Relaxed structures from a DFT study of interstitial N in a stack of monoclinic HfO2(001) between TiN(111) electrodes

They can include metastable forms and reference structures, such as a clean host or a free molecule. Learned potentials proposed many of the starting structures, and made any amorphous part.

A periodic cell (Hf72N61O144Ti80, net moment 0.4 μB), relaxed in r2SCAN:
357
Lattice="15.3412 0 0 0 10.3626 0 -0.6477 1.15 25.4566" pbc="T T T"
Ti 14.137 2.77 0.004
Ti 4.887 7.955 0.012
Ti 9.438 0.079 0.135
Ti 0.313 0.209 0.08
Ti 6.477 0.164 0.069
Ti 1.772 2.715 0.11
Ti 4.909 2.696 0.056
Ti 7.984 2.783 0.087
Ti 9.45 5.327 0.11
Ti 0.273 5.395 0.097
Ti 1.77 7.932 0.113
Ti 7.936 7.947 0.059
N 1.882 0.992 1.136
N 4.885 0.999 1.143
N 11.067 1.011 1.131
N 14.107 1.045 1.136
N 3.373 3.588 1.129
N 6.432 3.627 1.13
N 12.585 3.641 1.126
N 1.863 6.176 1.113
N 4.884 6.19 1.113
N 11.056 6.193 1.104
N 14.07 6.231 1.141
N 0.261 8.802 1.146
N 12.561 8.818 1.107
N 7.97 1.03 1.22
N 0.29 3.613 1.159
N 9.528 3.591 1.169
N 7.964 6.202 1.169
N 9.509 8.739 1.181
N 3.357 8.769 1.153
N 6.442 8.771 1.162
Ti 3.368 1.832 2.336
Ti 12.593 1.875 2.294
Ti 1.853 4.476 2.329
Ti 4.901 4.459 2.283
Ti 11.071 4.478 2.316
Ti 14.092 4.476 2.325
Ti 3.365 7.023 2.302
Ti 6.447 7.039 2.346
Ti 12.569 7.046 2.275
Ti 1.845 9.65 2.339
Ti 4.904 9.642 2.325
Ti 11.055 9.655 2.337
Ti 14.084 9.653 2.303
Ti 0.305 1.876 2.378
Ti 6.455 1.891 2.364
Ti 9.497 1.904 2.374
Ti 7.953 4.473 2.361
Ti 0.281 7.075 2.363
Ti 9.507 7.075 2.351
Ti 7.974 9.634 2.384
N 12.57 0.165 3.563
N 1.832 2.723 3.588
N 4.9 2.732 3.568
N 7.984 2.752 3.604
N 11.055 2.754 3.582
N 14.101 2.753 3.576
N 0.301 5.322 3.586
N 3.37 5.321 3.559
N 6.438 5.327 3.569
N 9.52 5.329 3.596
N 12.575 5.348 3.57
N 1.834 7.905 3.59
N 4.903 7.913 3.568
N 7.979 7.913 3.601
N 11.049 7.926 3.581
N 14.092 7.929 3.564
N 0.297 10.5 3.588
N 3.36 10.498 3.582
N 6.433 10.511 3.585
N 9.523 10.513 3.602
Ti 1.818 1.012 4.849
Ti 4.888 0.989 4.824
Ti 7.969 1.029 4.817
Ti 14.114 1.026 4.81
Ti 0.314 3.603 4.835
Ti 3.369 3.583 4.786
Ti 6.44 3.59 4.809
Ti 12.553 3.595 4.822
Ti 1.815 6.176 4.808
Ti 4.905 6.168 4.783
Ti 7.977 6.213 4.824
Ti 14.112 6.197 4.812
Ti 0.314 8.791 4.819
Ti 3.357 8.78 4.806
Ti 6.447 8.776 4.814
Ti 12.574 8.774 4.816
Ti 11.053 1.043 4.853
Ti 9.508 3.616 4.862
Ti 11.057 6.219 4.856
Ti 9.506 8.79 4.864
N 0.297 1.843 6.031
N 3.368 1.845 6.006
N 6.437 1.861 6
N 9.523 1.882 6.017
N 12.538 1.922 6.044
N 1.845 4.402 6.012
N 4.913 4.477 5.96
N 7.957 4.462 6.04
N 11.057 4.483 6.045
N 0.303 7.041 6.005
N 3.397 7.03 5.977
N 6.436 7.036 5.998
N 9.529 7.059 6.018
N 12.544 7.104 6.049
N 1.842 9.599 6.043
N 7.964 9.646 6.038
N 14.114 9.641 6.002
N 4.883 9.661 5.99
N 11.045 9.657 6.026
N 14.149 4.471 6.05
Ti 14.107 2.698 7.088
Ti 4.931 2.763 7.052
Ti 3.372 5.266 7.068
Ti 6.439 5.291 7.102
Ti 9.497 5.366 7.131
Ti 12.661 5.364 7.09
Ti 14.115 7.882 7.081
Ti 4.967 7.96 7.066
Ti 0.291 10.443 7.143
Ti 6.445 10.476 7.098
Ti 12.637 10.531 7.071
Ti 9.496 10.551 7.13
Ti 1.846 2.659 7.155
Ti 7.964 2.691 7.176
Ti 0.431 5.342 7.202
Ti 1.873 7.765 7.165
Ti 7.966 7.871 7.176
Ti 3.378 10.479 7.191
Ti 11.028 2.822 7.273
Ti 11.024 8.007 7.274
O 13.962 1.02 8.433
O 3.393 3.495 8.42
O 6.308 3.55 8.429
O 14.06 6.275 8.418
O 3.413 8.648 8.362
O 6.36 8.776 8.399
O 7.943 0.886 8.543
O 7.909 6.069 8.545
O 0.482 3.495 8.591
N 2.162 6.125 8.573
O 0.503 8.663 8.561
O 11.197 2.862 9.306
O 11.198 8.037 9.308
Hf 4.207 1.78 9.636
Hf 3.902 6.904 9.552
Hf 9.492 1.907 9.693
Hf 9.493 7.065 9.683
Hf 2.141 9.755 9.771
Hf 14.923 2.042 9.886
Hf 1.997 4.39 9.86
Hf 12.196 4.475 9.899
Hf 15.01 7.283 9.912
Hf 7.266 9.725 9.948
Hf 12.201 9.658 9.873
Hf 7.171 4.578 9.962
O 5.574 0.495 10.313
O 5.406 5.648 10.272
O 10.565 5.527 10.402
O 10.591 10.729 10.398
O 0.44 5.545 10.522
O 0.526 10.749 10.461
O 13.744 8.574 10.842
O 8.657 3.365 10.928
O 13.717 3.386 10.874
O 3.487 8.451 10.943
O 8.711 8.531 10.941
O 3.469 3.279 11.003
O 3.13 0.699 11.187
O 8.255 0.791 11.242
O 13.453 0.824 11.203
O 3.032 5.827 11.222
O 8.216 5.975 11.235
O 13.392 6.004 11.215
O 0.935 3.19 11.393
O 0.943 8.375 11.42
O 6.237 3.564 11.599
O 6.282 8.745 11.59
O 11.416 3.654 11.881
O 11.446 8.855 11.867
Hf 4.65 4.796 12.127
Hf 4.689 9.949 12.122
Hf 9.776 4.811 12.217
Hf 14.822 4.788 12.171
Hf 9.796 9.996 12.221
Hf 14.877 9.95 12.15
Hf 2.401 2.189 12.565
Hf 7.508 2.243 12.566
Hf 12.63 2.222 12.576
Hf 2.376 7.37 12.565
Hf 7.517 7.426 12.577
Hf 12.619 7.408 12.576
O 5.902 1.005 12.938
O 5.899 6.201 12.929
O 0.836 0.892 13.002
O 10.989 1.084 12.956
O 0.817 6.074 13.028
O 10.97 6.273 12.951
O 3.976 3.319 13.538
O 14.215 3.269 13.523
O 3.973 8.501 13.511
O 14.218 8.456 13.512
O 9.085 3.308 13.565
O 9.095 8.495 13.579
O 13.771 0.624 13.816
O 3.534 0.679 13.783
O 8.636 0.674 13.824
O 13.753 5.809 13.828
O 3.533 5.867 13.796
O 8.632 5.855 13.829
O 1.565 3.028 14.283
O 1.566 8.207 14.293
O 6.702 3.002 14.351
O 6.701 8.19 14.356
O 11.915 2.871 14.506
O 11.915 8.052 14.507
Hf -0.035 1.747 14.772
Hf 5.084 1.775 14.767
Hf 10.203 1.768 14.807
Hf -0.04 6.93 14.782
Hf 10.203 6.949 14.813
Hf 5.088 6.956 14.768
Hf 13.092 4.349 15.233
Hf 2.853 4.373 15.184
Hf 7.974 4.371 15.209
Hf 13.097 9.535 15.226
Hf 2.853 9.556 15.179
Hf 7.979 9.556 15.213
O 11.391 5.457 15.528
O 11.393 10.635 15.519
O 1.236 5.584 15.594
O 6.33 5.565 15.568
O 6.332 10.743 15.567
O 1.231 10.752 15.582
O 4.42 3.26 16.145
O 4.419 8.441 16.136
O 14.671 3.247 16.159
O 9.546 3.263 16.179
O 9.552 8.441 16.194
O 14.673 8.433 16.17
O 3.971 5.903 16.426
O 9.073 5.912 16.437
O 14.2 5.913 16.441
O 3.967 11.085 16.405
O 9.075 11.091 16.419
O 14.204 11.09 16.431
O 2.069 3.62 16.993
O 7.167 3.604 17.002
O 2.075 8.802 17.006
O 7.179 8.787 17.019
O 12.373 3.717 17.14
O 12.373 8.897 17.136
Hf 0.432 4.817 17.413
Hf 5.533 4.801 17.402
Hf 10.65 4.808 17.417
Hf 0.428 9.989 17.415
Hf 5.529 9.977 17.392
Hf 10.644 9.975 17.406
Hf 3.301 2.211 17.809
Hf 8.423 2.214 17.822
Hf 13.566 2.211 17.84
Hf 3.299 7.388 17.823
Hf 8.432 7.396 17.846
Hf 13.556 7.399 17.86
O 11.832 1.126 18.095
O 11.825 6.326 18.112
O 1.649 1.05 18.171
O 6.794 0.987 18.219
O 1.66 6.217 18.2
O 6.794 6.179 18.227
O -0.218 3.335 18.781
O 4.867 3.321 18.766
O 9.985 3.311 18.78
O -0.217 8.515 18.812
O 4.868 8.499 18.766
O 9.989 8.505 18.812
O 9.524 5.845 19.044
O 4.418 11.043 19.02
O 9.502 11.015 19.009
O 4.426 5.864 19.063
O 14.655 5.861 19.06
O 14.65 11.029 19.058
O 2.522 2.949 19.639
O 7.605 2.98 19.611
O 2.519 8.119 19.66
O 7.618 8.15 19.657
O 12.855 2.815 19.76
O 12.835 8.021 19.786
Hf 11.129 1.719 19.989
Hf 5.992 1.762 20.018
Hf 6.01 6.933 20.044
Hf 11.113 6.928 20.032
Hf 0.867 1.782 20.053
Hf 0.86 6.965 20.076
Hf 3.711 4.382 20.43
Hf 8.889 4.351 20.442
Hf 14.003 4.374 20.446
Hf 3.716 9.568 20.41
Hf 8.853 9.587 20.455
Hf 14.009 9.557 20.483
O 12.293 5.453 20.667
O 12.293 10.6 20.694
O 2.089 5.561 20.819
O 2.091 10.731 20.779
O 7.278 5.59 20.95
O 7.229 10.773 20.971
O 10.54 3.29 21.319
O 0.197 3.229 21.418
O 5.288 3.239 21.375
O 5.306 8.431 21.372
O 10.434 8.455 21.412
O 0.187 8.399 21.484
O 4.851 11.067 21.622
O 9.937 11.065 21.555
O 4.904 5.843 21.707
O -0.28 5.859 21.71
O 9.941 5.879 21.664
O -0.277 11.045 21.691
O 8.096 3.468 22.175
O 2.922 3.659 22.236
O 7.977 8.719 22.3
O 2.98 8.876 22.264
O 13.261 3.839 22.369
O 13.268 9.06 22.489
Hf 6.428 4.606 22.624
Hf 1.265 4.756 22.722
Hf 11.523 4.78 22.681
Hf 6.294 9.878 22.669
Hf 11.447 9.925 22.694
Hf 1.314 9.952 22.739
Hf 14.056 2.05 22.862
Hf 4.038 2.156 22.941
Hf 9.675 2.3 22.937
Hf 4.104 7.33 22.927
Hf 14.094 7.266 22.918
Hf 9.367 7.452 22.939
O 12.134 1.458 23.102
O 12.201 6.604 23.176
O 2.28 1.251 23.332
O 2.484 6.272 23.321
O 5.69 3.118 24.064
O 7.393 5.639 24.14
O 5.735 8.3 24.086
O -0.095 3.075 24.19
O 4.574 10.789 24.208
O 7.285 10.788 24.231
O 10.148 10.932 24.237
O 8.748 2.959 24.549
Ti 11.958 1.299 25.249
Ti 2.677 6.409 25.331
Ti 11.957 6.49 25.275
Ti 2.705 1.195 25.353
Ti 10.415 3.892 25.422
Ti 5.813 6.514 25.443
Ti 10.371 9.099 25.411
Ti 13.464 9.123 25.415

A periodic cell (Hf72N61O144Ti80, net moment 0.4 μB), relaxed in r2SCAN:
357
Lattice="15.3412 0 0 0 10.3626 0 -0.6477 1.15 25.4566" pbc="T T T"
Ti 14.104 2.777 0.003
Ti 4.856 7.965 0.015
Ti 9.41 0.088 0.14
Ti 0.283 0.22 0.082
Ti 6.447 0.167 0.08
Ti 1.742 2.723 0.11
Ti 4.877 2.702 0.058
Ti 7.954 2.782 0.095
Ti 9.416 5.333 0.116
Ti 0.242 5.407 0.098
Ti 1.74 7.941 0.117
Ti 7.904 7.949 0.071
N 1.851 1.002 1.139
N 11.032 1.019 1.135
N 14.073 1.053 1.136
N 3.341 3.598 1.131
N 6.399 3.629 1.137
N 12.549 3.648 1.126
N 1.833 6.185 1.114
N 4.854 6.196 1.12
N 11.022 6.2 1.108
N 14.037 6.239 1.137
N 0.23 8.811 1.147
N 12.529 8.825 1.108
N 4.856 1.007 1.151
N 7.937 1.032 1.228
N 0.257 3.622 1.157
N 9.492 3.596 1.175
N 7.93 6.207 1.179
N 9.476 8.745 1.186
N 3.328 8.777 1.157
N 6.408 8.774 1.174
Ti 3.334 1.843 2.337
Ti 12.555 1.879 2.295
Ti 1.821 4.487 2.33
Ti 4.866 4.464 2.292
Ti 11.032 4.482 2.319
Ti 14.053 4.483 2.316
Ti 3.333 7.032 2.307
Ti 12.537 7.052 2.274
Ti 4.872 9.648 2.338
Ti 1.814 9.66 2.34
Ti 11.018 9.661 2.343
Ti 14.052 9.66 2.304
Ti 0.272 1.885 2.381
Ti 6.424 1.894 2.378
Ti 9.458 1.909 2.381
Ti 7.918 4.479 2.37
Ti 6.412 7.044 2.359
Ti 0.248 7.084 2.364
Ti 9.471 7.082 2.359
Ti 7.941 9.64 2.394
N 12.533 0.174 3.565
N 1.801 2.736 3.588
N 4.866 2.736 3.578
N 7.945 2.753 3.619
N 11.016 2.758 3.586
N 14.062 2.76 3.57
N 0.26 5.331 3.578
N 3.334 5.328 3.564
N 6.402 5.33 3.586
N 9.479 5.334 3.606
N 12.533 5.357 3.566
N 1.797 7.918 3.588
N 4.865 7.917 3.58
N 7.939 7.917 3.617
N 11.01 7.934 3.588
N 14.053 7.94 3.56
N 0.261 10.512 3.586
N 3.328 10.507 3.587
N 6.399 10.512 3.602
N 9.485 10.517 3.613
Ti 1.786 1.018 4.85
Ti 4.847 0.993 4.83
Ti 7.93 1.028 4.84
Ti 14.075 1.033 4.807
Ti 0.272 3.612 4.821
Ti 3.335 3.594 4.795
Ti 6.405 3.598 4.827
Ti 12.522 3.607 4.825
Ti 1.781 6.187 4.814
Ti 4.857 6.163 4.797
Ti 7.936 6.215 4.84
Ti 14.075 6.21 4.801
Ti 0.277 8.809 4.816
Ti 3.314 8.787 4.815
Ti 6.405 8.778 4.838
Ti 12.535 8.788 4.816
Ti 11.012 1.047 4.86
Ti 9.466 3.617 4.871
Ti 11.014 6.224 4.857
Ti 9.458 8.799 4.88
N 6.398 1.846 6.03
N 0.263 1.86 6.022
N 3.332 1.864 6.015
N 9.485 1.883 6.03
N 12.5 1.93 6.044
N 1.811 4.417 6.011
N 4.858 4.49 5.979
N 11.016 4.49 6.046
N 14.086 4.473 6.024
N 0.26 7.043 6.004
N 3.342 7.041 5.989
N 6.387 7.033 6.025
N 9.487 7.065 6.027
N 12.505 7.109 6.041
N 4.844 9.663 5.999
N 11.01 9.667 6.039
N 14.081 9.651 5.998
N 7.917 4.461 6.058
N 1.813 9.622 6.051
N 7.914 9.636 6.061
Ti 14.069 2.708 7.083
Ti 4.895 2.781 7.058
Ti 3.295 5.315 7.118
Ti 6.39 5.283 7.122
Ti 9.456 5.367 7.141
Ti 12.62 5.37 7.088
Ti 4.861 7.942 7.073
Ti 14.074 7.894 7.076
Ti 0.251 10.47 7.138
Ti 6.398 10.467 7.131
Ti 9.447 10.544 7.141
Ti 12.615 10.543 7.076
Ti 1.805 2.687 7.151
Ti 7.929 2.689 7.211
Ti 0.338 5.314 7.161
Ti 1.811 7.776 7.166
Ti 7.931 7.863 7.213
Ti 3.357 10.502 7.188
Ti 11.001 2.831 7.274
Ti 10.998 8.009 7.269
O 13.964 1.049 8.435
O 3.35 3.543 8.406
N 1.854 6.142 8.419
O 14.008 6.282 8.431
O 3.353 8.642 8.384
O 6.234 3.518 8.474
O 0.479 8.732 8.533
O 7.914 0.892 8.553
O 0.498 3.524 8.59
O 7.923 6.057 8.553
O 6.14 8.616 8.582
O 11.209 2.857 9.303
O 11.2 8.046 9.295
Hf 4.281 1.836 9.646
Hf 9.529 1.863 9.692
Hf 9.514 7.059 9.693
Hf 2.086 4.591 9.822
Hf -0.251 7.269 9.844
Hf 4.721 7.366 9.793
Hf 2.171 9.757 9.766
Hf 14.99 2.073 9.867
Hf 7.307 4.489 9.93
Hf 12.235 4.463 9.9
Hf 12.25 9.639 9.874
Hf 7.311 9.704 9.93
O 5.609 0.5 10.329
O 5.655 5.691 10.314
O 10.619 5.532 10.409
O 10.633 10.702 10.411
O 0.567 10.776 10.456
O 0.488 5.576 10.575
O 13.802 8.545 10.81
O 13.763 3.37 10.872
O 8.743 3.317 10.96
O 3.528 3.373 10.983
O 8.701 8.513 10.982
O 3.516 8.601 10.973
O 3.248 5.997 11.092
O 8.282 0.748 11.246
O 3.178 0.775 11.176
O 13.482 0.798 11.205
O 8.288 5.935 11.241
O 13.414 5.964 11.229
O 0.994 3.223 11.365
O 0.998 8.384 11.382
O 6.149 8.525 11.393
O 6.292 3.524 11.57
O 11.47 3.641 11.877
O 11.484 8.824 11.857
Hf 4.713 4.795 12.092
Hf 14.922 9.948 12.13
Hf 4.699 9.991 12.133
Hf 9.84 4.803 12.227
Hf 14.859 4.782 12.18
Hf 9.844 9.979 12.23
Hf 2.418 2.239 12.53
Hf 2.426 7.37 12.52
Hf 7.566 2.233 12.571
Hf 12.677 2.204 12.574
Hf 7.561 7.386 12.57
Hf 12.674 7.39 12.565
O 0.874 0.907 12.987
O 5.982 0.967 12.953
O 11.031 1.071 12.962
O 0.884 6.068 13.023
O 5.967 6.162 12.96
O 11.023 6.258 12.968
O 4.019 3.32 13.516
O 14.252 3.26 13.522
O 4.011 8.492 13.496
O 14.262 8.451 13.493
O 9.13 3.312 13.581
O 9.13 8.482 13.583
O 3.583 0.674 13.768
O 8.684 0.671 13.826
O 13.811 5.807 13.834
O 3.575 5.861 13.759
O 8.666 5.867 13.827
O 13.816 10.98 13.815
O 1.6 3.039 14.275
O 6.735 3.011 14.336
O 1.607 8.214 14.266
O 6.705 8.24 14.28
O 11.954 2.869 14.505
O 11.957 8.052 14.501
Hf 5.119 6.958 14.749
Hf 0.006 1.746 14.766
Hf 5.121 1.777 14.76
Hf 10.245 1.767 14.813
Hf 0.015 6.935 14.772
Hf 10.248 6.951 14.816
Hf 13.13 4.348 15.235
Hf 2.891 4.377 15.169
Hf 8.005 4.374 15.21
Hf 13.135 9.531 15.221
Hf 2.885 9.553 15.165
Hf 8.007 9.555 15.205
O 11.43 5.456 15.534
O 11.432 10.633 15.524
O 1.279 5.59 15.594
O 6.375 5.59 15.577
O 1.269 10.752 15.576
O 6.374 10.758 15.575
O 4.453 3.263 16.13
O 4.449 8.443 16.123
O 14.705 3.245 16.157
O 9.575 3.261 16.184
O 9.579 8.441 16.192
O 14.708 8.432 16.16
O 4.002 5.905 16.409
O 9.108 5.91 16.435
O 14.238 5.912 16.442
O 4.001 11.088 16.398
O 9.108 11.087 16.418
O 14.239 11.088 16.431
O 2.102 3.619 16.982
O 7.189 3.597 16.991
O 2.103 8.796 16.991
O 7.193 8.763 16.989
O 12.404 3.713 17.141
O 12.405 8.892 17.133
Hf 0.464 4.814 17.41
Hf 5.56 4.802 17.395
Hf 10.68 4.804 17.419
Hf 0.458 9.987 17.411
Hf 5.555 9.975 17.386
Hf 10.676 9.972 17.406
Hf 3.325 2.21 17.802
Hf 8.447 2.209 17.82
Hf 13.594 2.207 17.841
Hf 3.323 7.387 17.815
Hf 8.455 7.391 17.841
Hf 13.584 7.394 17.857
O 11.86 1.123 18.1
O 11.853 6.323 18.116
O 1.675 1.047 18.169
O 6.823 0.975 18.222
O 1.687 6.215 18.2
O 6.823 6.168 18.233
O -0.194 3.334 18.78
O 4.888 3.32 18.757
O 10.006 3.308 18.782
O -0.194 8.515 18.806
O 4.888 8.497 18.758
O 10.01 8.502 18.809
O 9.547 5.843 19.041
O 4.442 11.041 19.02
O 9.528 11.012 19.007
O 4.448 5.862 19.056
O 14.679 5.859 19.061
O 14.674 11.026 19.059
O 2.54 2.949 19.632
O 7.621 2.979 19.602
O 7.632 8.154 19.644
O 2.537 8.121 19.652
O 12.877 2.812 19.763
O 12.857 8.019 19.789
Hf 11.147 1.721 19.993
Hf 6.012 1.758 20.017
Hf 6.029 6.931 20.041
Hf 11.133 6.926 20.033
Hf 0.885 1.783 20.054
Hf 0.877 6.967 20.076
Hf 3.727 4.381 20.426
Hf 8.901 4.352 20.441
Hf 14.021 4.374 20.448
Hf 3.731 9.567 20.409
Hf 8.874 9.585 20.449
Hf 14.025 9.559 20.484
O 12.308 5.449 20.668
O 12.31 10.602 20.701
O 2.105 5.563 20.817
O 2.11 10.734 20.78
O 7.289 5.59 20.953
O 7.247 10.768 20.968
O 10.546 3.29 21.322
O 0.21 3.229 21.419
O 5.295 3.23 21.369
O 5.315 8.422 21.367
O 10.451 8.456 21.41
O 0.195 8.4 21.482
O 4.87 11.059 21.631
O 9.946 11.065 21.553
O 4.913 5.838 21.708
O -0.268 5.86 21.711
O 9.949 5.877 21.659
O -0.265 11.046 21.692
O 8.096 3.465 22.166
O 2.934 3.661 22.233
O 7.992 8.707 22.289
O 2.989 8.877 22.262
O 13.269 3.842 22.373
O 13.278 9.07 22.505
Hf 6.432 4.596 22.621
Hf 1.274 4.754 22.719
Hf 11.526 4.775 22.683
Hf 1.319 9.949 22.741
Hf 6.316 9.861 22.66
Hf 11.451 9.928 22.7
Hf 14.048 2.043 22.861
Hf 4.035 2.146 22.941
Hf 9.674 2.299 22.944
Hf 4.105 7.326 22.927
Hf 14.082 7.263 22.916
Hf 9.392 7.449 22.941
O 12.118 1.469 23.102
O 12.177 6.617 23.166
O 2.266 1.258 23.328
O 2.478 6.277 23.32
O 5.668 3.124 24.067
O 5.72 8.307 24.088
O -0.118 3.074 24.193
O 7.359 5.632 24.152
O 4.534 10.799 24.231
O 7.257 10.787 24.235
O 10.123 10.937 24.237
O 8.72 2.963 24.545
Ti 11.932 1.305 25.25
Ti 2.652 6.419 25.332
Ti 11.922 6.498 25.27
Ti 2.681 1.202 25.354
Ti 10.384 3.899 25.422
Ti 10.343 9.107 25.413
Ti 13.433 9.134 25.409
Ti 5.782 6.519 25.453
